Relaxed crystal structures

Sr2LuCu4O8 (Cmmm), relaxed in r2SCAN:
{"group": "Cmmm", "cell": {"a": 3.828, "b": 26.321, "c": 3.721}, "sites": [["Sr", "4i", 0, 0.1348, 0], ["Lu", "2a", 0, 0, 0], ["Cu", "4j", 0, 0.2872, 0.5], ["Cu", "4j", 0, 0.438, 0.5], ["O", "4i", 0, 0.4475, 0], ["O", "4j", 0, 0.0539, 0.5], ["O", "4j", 0, 0.2156, 0.5], ["O", "4j", 0, 0.3563, 0.5]]}

BiCu6O8 (Fm-3m), relaxed in r2SCAN:
{"group": "Fm-3m", "cell": {"a": 9.303}, "sites": [["Bi", "4a", 0, 0, 0], ["Cu", "24d", 0, 0.25, 0.25], ["O", "32f", 0.1447, 0.1447, 0.1447]]}

Ca2LaCu4O8 (P2/c), relaxed in r2SCAN:
{"group": "P2/c", "cell": {"a": 6.751, "b": 6.447, "c": 11.001, "beta": 127.24}, "sites": [["La", "2f", 0.5, 0.2458, 0.25], ["Ca", "4g", 0.4958, 0.2511, 0.5788], ["Cu", "2a", 0, 0, 0], ["Cu", "2e", 0, 0.9579, 0.25], ["Cu", "4g", -0.0026, 0.4818, 0.1263], ["O", "4g", 0.2363, 0.9629, 0.2121], ["O", "4g", 0.2514, 0.9406, 0.4743], ["O", "4g", 0.2355, 0.5238, 0.0885], ["O", "4g", 0.2495, 0.443, 0.3402]]}

Pd4Cu3Hg8 (I4/mmm), relaxed in r2SCAN:
{"group": "I4/mmm", "cell": {"a": 3.19, "c": 51.134}, "sites": [["Cu", "2a", 0, 0, 0], ["Cu", "4e", 0, 0, 0.129], ["Pd", "4e", 0, 0, 0.0645], ["Pd", "4e", 0, 0, 0.1935], ["Hg", "4e", 0, 0, 0.4692], ["Hg", "4e", 0, 0, 0.4018], ["Hg", "4e", 0, 0, 0.3403], ["Hg", "4e", 0, 0, 0.2724]]}

Na2BiCu4O8 (P2/c), relaxed in r2SCAN:
{"group": "P2/c", "cell": {"a": 6.924, "b": 6.461, "c": 10.777, "beta": 128.91}, "sites": [["Bi", "2f", 0.5, 0.2113, 0.25], ["Na", "4g", 0.4933, 0.2621, 0.5807], ["Cu", "2a", 0, 0, 0], ["Cu", "2e", 0, 0.9605, 0.25], ["Cu", "4g", -0.0011, 0.4843, 0.1258], ["O", "4g", 0.234, 0.9731, 0.2144], ["O", "4g", 0.2417, 0.9462, 0.4831], ["O", "4g", 0.2255, 0.5041, 0.0909], ["O", "4g", 0.2285, 0.4593, 0.341]]}

Ag2BiCu4O8 (P2/c), relaxed in r2SCAN:
{"group": "P2/c", "cell": {"a": 7.283, "b": 6.309, "c": 10.951, "beta": 130.92}, "sites": [["Bi", "2f", 0.5, 0.2109, 0.25], ["Ag", "4g", 0.4912, 0.2597, 0.5737], ["Cu", "2a", 0, 0, 0], ["Cu", "2e", 0, 0.981, 0.25], ["Cu", "4g", 0, 0.5018, 0.1252], ["O", "4g", 0.2297, 0.986, 0.2217], ["O", "4g", 0.2383, 0.9733, 0.4862], ["O", "4g", 0.2234, 0.4968, 0.0967], ["O", "4g", 0.2248, 0.4918, 0.347]]}

Li2BiCu4O8 (P2/c), relaxed in r2SCAN:
{"group": "P2/c", "cell": {"a": 6.954, "b": 6.075, "c": 10.81, "beta": 130.33}, "sites": [["Bi", "2f", 0.5, 0.1984, 0.25], ["Li", "4g", 0.4765, 0.2823, 0.5746], ["Cu", "2a", 0, 0, 0], ["Cu", "2e", 0, 0.9688, 0.25], ["Cu", "4g", 0.0024, 0.4967, 0.1282], ["O", "4g", 0.2334, 0.9539, 0.2185], ["O", "4g", 0.249, 0.9851, 0.4873], ["O", "4g", 0.2285, 0.5003, 0.0919], ["O", "4g", 0.2383, 0.481, 0.3496]]}

Na2BiCu4O8 (P2/c), relaxed in r2SCAN:
{"group": "P2/c", "cell": {"a": 5.85, "b": 6.482, "c": 10.832, "beta": 111.65}, "sites": [["Bi", "2f", 0.5, 0.3165, 0.25], ["Na", "4g", 0.4901, 0.2138, 0.5926], ["Cu", "2a", 0, 0, 0], ["Cu", "2e", 0, 0.0158, 0.25], ["Cu", "4g", -0.0128, 0.523, 0.1203], ["O", "4g", 0.2267, 0.0127, 0.17], ["O", "4g", 0.2218, 0.0211, 0.4186], ["O", "4g", 0.2374, 0.4848, 0.0544], ["O", "4g", 0.2321, 0.5304, 0.2908]]}

Na2BiCu4O8 (P21/m), relaxed in r2SCAN:
{"group": "P2_1/m", "cell": {"a": 6.284, "b": 5.459, "c": 11.271, "beta": 105.89}, "sites": [["Na", "2a", 0, 0, 0], ["Na", "2e", 0.499, 0.25, 0.9981], ["Bi", "2e", 0.2123, 0.25, 0.4992], ["Cu", "2e", 0.1332, 0.25, 0.7566], ["Cu", "2e", 0.8375, 0.25, 0.2468], ["Cu", "4f", 0.3513, 0, 0.243], ["O", "2e", 0.2667, 0.25, 0.1322], ["O", "2e", 0.4206, 0.25, 0.3566], ["O", "2e", 0.5568, 0.25, 0.6457], ["O", "2e", 0.7319, 0.25, 0.8675], ["O", "4f", 0.065, 0.5024, 0.6332], ["O", "4f", 0.2321, 0.5031, 0.8666]]}

K2BiCu4O8 (P2/c), relaxed in r2SCAN:
{"group": "P2/c", "cell": {"a": 6.406, "b": 7.146, "c": 10.816, "beta": 119.79}, "sites": [["Bi", "2f", 0.5, 0.2853, 0.25], ["K", "4g", 0.5231, 0.2463, 0.5985], ["Cu", "2a", 0, 0, 0], ["Cu", "2e", 0, 0.014, 0.25], ["Cu", "4g", -0.0126, 0.4627, 0.122], ["O", "4g", 0.2229, 0.0141, 0.1898], ["O", "4g", 0.2136, -0.0011, 0.4384], ["O", "4g", 0.2254, 0.4716, 0.0694], ["O", "4g", 0.2301, 0.427, 0.3112]]}

KNaBiCu4O8 (Pc), relaxed in r2SCAN:
{"group": "Pc", "cell": {"a": 6.315, "b": 6.795, "c": 10.828, "beta": 119.44}, "sites": [["Bi", "2a", 0.5, 0.2843, 0.25], ["K", "2a", 0.4817, 0.2426, 0.5735], ["Na", "2a", 0.4745, 0.2476, 0.9023], ["Cu", "2a", -0.0149, 0.0126, -0.0374], ["Cu", "2a", -0.0172, 0.001, 0.2115], ["Cu", "2a", 0.9757, 0.458, 0.1159], ["Cu", "2a", -0.0022, 0.4998, 0.3692], ["O", "2a", 0.2094, 0.008, 0.1523], ["O", "2a", 0.7615, 0.0033, 0.2746], ["O", "2a", 0.1999, 0.9756, 0.398], ["O", "2a", 0.764, 0.0007, 0.0222], ["O", "2a", 0.2154, 0.4482, 0.0616], ["O", "2a", 0.757, 0.513, 0.4218], ["O", "2a", 0.2213, 0.4619, 0.3055], ["O", "2a", 0.7549, 0.4388, 0.1846]]}

Na2BiCu4O8 (Ibam), relaxed in r2SCAN:
{"group": "Ibam", "cell": {"a": 6.372, "b": 10.734, "c": 10.716}, "sites": [["Na", "8g", 0, 0.3259, 0.25], ["Bi", "4a", 0, 0, 0.25], ["Cu", "8j", 0.2198, 0.2977, 0], ["Cu", "8j", 0.2447, 0.0507, 0], ["O", "16k", 0.2011, 0.1705, 0.1182], ["O", "16k", 0.2341, 0.427, 0.116]]}

Na2BiCu4O8 (Ibam), relaxed in r2SCANh:
{"group": "Ibam", "cell": {"a": 6.334, "b": 10.712, "c": 10.722}, "sites": [["Na", "8g", 0, 0.3277, 0.25], ["Bi", "4a", 0, 0, 0.25], ["Cu", "8j", 0.2192, 0.2975, 0], ["Cu", "8j", 0.2427, 0.0507, 0], ["O", "16k", 0.1997, 0.1688, 0.1179], ["O", "16k", 0.2344, 0.4285, 0.1152]]}

Na2BiCu4O8 (P21/c), relaxed in r2SCAN:
{"group": "P2_1/c", "cell": {"a": 6.727, "b": 6.405, "c": 10.811, "beta": 126.69}, "sites": [["Bi", "2b", 0.5, 0, 0], ["Na", "4e", 0.501, -0.0052, 0.3367], ["Cu", "4e", 0.0022, 0.7702, 0.8132], ["Cu", "4e", 0.0098, 0.7406, 0.0649], ["O", "4e", 0.2392, 0.7793, 0.0238], ["O", "4e", 0.2388, 0.7909, 0.7779], ["O", "4e", 0.2269, 0.2807, 0.898], ["O", "4e", 0.2221, 0.2425, 0.1452]]}

Na2BiCu4O8 (I4/mmm), relaxed in r2SCAN:
{"group": "I4/mmm", "cell": {"a": 7.012, "c": 8.368}, "sites": [["Bi", "2a", 0, 0, 0], ["Na", "4c", 0, 0.5, 0], ["Cu", "8f", 0.25, 0.25, 0.25], ["O", "16n", 0, 0.2567, 0.1659]]}
